Relaxed surfaces of InAlN2 (I-42d)

Miller indices refer to the conventional cell with roughly a = 4.7 Å, c = 9.4 Å. A slab's termination, or an adsorbate's site, needn't be the most stable one. Unless it was free, the lattice is the bulk crystal's, which may come from another functional.

A (102) slab (10 Al, 10 In and 20 N atoms), relaxed in RPBE:
40
Lattice="4.778 0 0 0 13.3656 0 0 0 21.3495" pbc="T T F"
N 3.703 1.868 7.172
N 3.398 11.671 7.282
In 4.609 0.002 7.393
N 3.909 5.016 7.364
In 4.597 9.958 7.43
N 3.582 8.144 7.484
Al 4.613 3.377 7.643
Al 4.603 6.658 7.661
N 1.231 6.816 8.891
N 1.454 9.985 8.926
Al 2.425 11.651 8.945
In 2.434 1.619 8.971
In 2.415 4.995 8.959
Al 2.412 8.32 8.963
N 1.055 3.304 9.069
N 1.243 13.16 9.09
N 3.603 11.794 10.494
In 0.016 9.952 10.611
Al 0.043 13.29 10.62
N 3.867 1.596 10.675
Al 0.043 3.267 10.729
In 0.016 6.606 10.739
N 3.353 8.279 10.675
N 3.603 4.763 10.855
N 1.243 3.398 12.26
N 1.055 13.253 12.281
In 2.434 1.573 12.379
Al 2.425 4.906 12.405
N 1.454 6.572 12.424
Al 2.412 8.238 12.387
In 2.415 11.562 12.391
N 1.231 9.741 12.458
Al 4.603 9.899 13.688
Al 4.613 13.181 13.706
In 4.597 6.599 13.919
N 3.582 8.414 13.866
In 4.609 3.189 13.956
N 3.909 11.541 13.985
N 3.398 4.887 14.067
N 3.703 1.323 14.178

A (102) slab with H added as an adsorbate (20 Al, 1 H, 20 In and 40 N atoms), relaxed in RPBE with the first 46 atoms held:
81
Lattice="9.5561 0 0 0 13.3656 0 0 0 21.3495" pbc="T T F"
N 3.703 1.868 5.922
N 8.481 1.868 5.922
N 3.398 11.671 6.032
N 8.176 11.671 6.032
In 4.609 0.002 6.143
In 9.387 0.002 6.143
N 3.909 5.016 6.114
N 8.687 5.016 6.114
N 3.582 8.144 6.234
N 8.36 8.144 6.234
In 4.597 9.958 6.18
In 9.375 9.958 6.18
Al 4.613 3.377 6.393
Al 9.391 3.377 6.393
Al 4.603 6.658 6.411
Al 9.381 6.658 6.411
N 1.231 6.816 7.641
N 6.009 6.816 7.641
In 2.434 1.619 7.721
In 7.212 1.619 7.721
In 2.415 4.995 7.709
In 7.193 4.995 7.709
Al 2.412 8.32 7.713
Al 7.19 8.32 7.713
N 1.454 9.985 7.676
N 6.232 9.985 7.676
Al 2.425 11.651 7.695
Al 7.203 11.651 7.695
N 1.055 3.304 7.819
N 5.833 3.304 7.819
N 1.243 13.16 7.84
N 6.021 13.16 7.84
N 3.603 11.794 9.244
N 8.381 11.794 9.244
N 3.867 1.596 9.425
N 8.645 1.596 9.425
N 3.353 8.279 9.425
N 8.131 8.279 9.425
In 0.016 9.952 9.361
In 4.794 9.952 9.361
Al 0.043 13.29 9.37
Al 4.821 13.29 9.37
Al 0.043 3.267 9.479
Al 4.821 3.267 9.479
In 0.016 6.606 9.489
In 4.794 6.606 9.489
N 3.606 4.761 9.61
N 8.381 4.757 9.619
N 1.256 3.387 10.995
N 6.012 3.401 11.021
N 1.061 13.271 11.029
N 5.843 13.263 11.048
In 2.468 1.582 11.136
In 7.193 1.601 11.068
Al 2.429 4.914 11.149
Al 2.409 8.236 11.14
Al 7.189 8.232 11.138
In 2.426 11.555 11.129
In 7.19 11.557 11.132
Al 7.203 4.902 11.166
N 1.445 6.571 11.179
N 6.231 6.566 11.184
N 1.226 9.748 11.22
N 6.011 9.742 11.217
Al 4.601 9.894 12.444
Al 9.449 13.109 12.442
Al 9.377 9.89 12.452
Al 4.604 13.181 12.463
N 3.58 8.409 12.618
N 8.353 8.41 12.624
In 4.6 6.593 12.69
In 9.377 6.6 12.699
N 3.907 11.541 12.741
In 4.624 3.212 12.759
In 0.029 3.335 12.799
N 3.369 4.885 12.832
N 8.67 11.535 12.779
N 8.609 1.347 12.894
N 8.155 4.87 12.851
N 3.714 1.332 12.951
H 8.021 1.297 13.735

A (102) slab with H added as an adsorbate (20 Al, 1 H, 20 In and 40 N atoms), relaxed in RPBE with the first 46 atoms held:
81
Lattice="9.5561 0 0 0 13.3656 0 0 0 21.3495" pbc="T T F"
N 3.703 1.868 5.922
N 8.481 1.868 5.922
N 3.398 11.671 6.032
N 8.176 11.671 6.032
In 4.609 0.002 6.143
In 9.387 0.002 6.143
N 3.909 5.016 6.114
N 8.687 5.016 6.114
N 3.582 8.144 6.234
N 8.36 8.144 6.234
In 4.597 9.958 6.18
In 9.375 9.958 6.18
Al 4.613 3.377 6.393
Al 9.391 3.377 6.393
Al 4.603 6.658 6.411
Al 9.381 6.658 6.411
N 1.231 6.816 7.641
N 6.009 6.816 7.641
In 2.434 1.619 7.721
In 7.212 1.619 7.721
In 2.415 4.995 7.709
In 7.193 4.995 7.709
Al 2.412 8.32 7.713
Al 7.19 8.32 7.713
N 1.454 9.985 7.676
N 6.232 9.985 7.676
Al 2.425 11.651 7.695
Al 7.203 11.651 7.695
N 1.055 3.304 7.819
N 5.833 3.304 7.819
N 1.243 13.16 7.84
N 6.021 13.16 7.84
N 3.603 11.794 9.244
N 8.381 11.794 9.244
N 3.867 1.596 9.425
N 8.645 1.596 9.425
N 3.353 8.279 9.425
N 8.131 8.279 9.425
In 0.016 9.952 9.361
In 4.794 9.952 9.361
Al 0.043 13.29 9.37
Al 4.821 13.29 9.37
Al 0.043 3.267 9.479
Al 4.821 3.267 9.479
In 0.016 6.606 9.489
In 4.794 6.606 9.489
N 3.61 4.763 9.636
N 8.386 4.762 9.61
N 1.233 3.397 11.026
N 6.028 3.401 11.001
N 1.058 13.265 11.039
N 5.823 13.253 11.04
In 2.448 1.586 11.143
In 7.223 1.556 11.115
Al 2.387 4.904 11.105
Al 7.214 4.899 11.149
Al 2.418 8.224 11.144
Al 7.197 8.25 11.126
In 2.41 11.565 11.136
In 7.19 11.561 11.143
N 1.449 6.563 11.196
N 6.25 6.567 11.155
N 1.239 9.73 11.221
N 6.001 9.738 11.219
Al 4.593 9.905 12.448
Al 9.382 9.898 12.442
Al 4.607 13.177 12.473
Al 9.39 13.177 12.462
N 3.592 8.392 12.635
N 8.351 8.414 12.617
In 9.373 3.182 12.74
In 9.353 6.595 12.695
In 4.767 6.675 12.734
N 8.685 11.538 12.74
In 4.79 3.116 12.771
N 3.493 4.877 12.757
N 8.142 4.879 12.843
N 3.893 11.542 12.753
N 8.465 1.316 12.932
N 3.711 1.339 12.956
H 2.92 4.906 13.61

A (110) slab with H added as an adsorbate (6 Al, 1 H, 6 In and 12 N atoms, net moment 0.8 μB), relaxed in RPBE with the first 15 atoms held:
25
Lattice="5.7658 0 0 -1.8064 5.4756 0 0 0 23.1186" pbc="T T F"
N 2.161 4.875 5.902
N -0.019 1.897 6.236
In 1.842 2.84 6.193
Al 5.595 0.088 6.355
N -0.908 4.63 7.586
In 2.897 0.006 7.74
Al -0.88 2.711 7.726
N 3.055 2.166 7.93
N 0.167 2.18 9.295
Al 2.013 2.721 9.473
In -1.78 5.467 9.485
N 1.955 4.641 9.625
N 2.859 1.903 10.994
In -0.877 2.729 11.133
Al 1.11 5.459 11.145
N -0.734 4.916 11.323
N 2.148 4.912 12.69
In 1.982 2.74 12.821
Al -1.776 5.439 12.896
N -0.006 1.887 13.035
Al 4.749 2.865 14.244
N -0.944 4.653 14.394
N 3.136 2.034 14.647
In 1.102 5.298 14.685
H 2.648 2.492 15.428

A (110) slab with H added as an adsorbate (6 Al, 1 H, 6 In and 12 N atoms, net moment 0.8 μB), relaxed in RPBE with the first 15 atoms held:
25
Lattice="5.7658 0 0 -1.8064 5.4756 0 0 0 23.1186" pbc="T T F"
N 2.161 4.875 5.902
N -0.019 1.897 6.236
In 1.842 2.84 6.193
Al 5.595 0.088 6.355
N -0.908 4.63 7.586
In 2.897 0.006 7.74
Al -0.88 2.711 7.726
N 3.055 2.166 7.93
N 0.167 2.18 9.295
Al 2.013 2.721 9.473
In -1.78 5.467 9.485
N 1.955 4.641 9.625
N 2.859 1.903 10.994
In -0.877 2.729 11.133
Al 1.11 5.459 11.145
N -0.731 4.913 11.337
N 2.147 4.912 12.687
Al 0.001 0.009 12.823
In 2.033 2.724 12.9
N 0.012 1.917 13.034
Al 4.68 2.787 14.246
N -0.904 4.656 14.363
N 3.068 2.138 14.727
In 1.228 5.467 14.71
H -1.418 4.937 15.212

A (110) slab (6 Al, 6 In and 12 N atoms), relaxed in RPBE with the first 15 atoms held:
24
Lattice="5.7658 0 0 -1.8064 5.4756 0 0 0 23.1186" pbc="T T F"
N 2.161 4.875 5.902
N -0.019 1.897 6.236
In 1.842 2.84 6.193
Al 5.595 0.088 6.355
N -0.908 4.63 7.586
In 2.897 0.006 7.74
Al -0.88 2.711 7.726
N 3.055 2.166 7.93
N 0.167 2.18 9.295
Al 2.013 2.721 9.473
In -1.78 5.467 9.485
N 1.955 4.641 9.625
N 2.859 1.903 10.994
In -0.877 2.729 11.133
Al 1.11 5.459 11.145
N -0.735 4.917 11.325
N 2.149 4.901 12.69
In 1.99 2.738 12.879
Al -1.785 5.445 12.892
N -0.01 1.887 13.032
Al 4.686 2.82 14.265
In 2.741 0.096 14.425
N -0.925 4.627 14.383
N 3.06 2.131 14.715
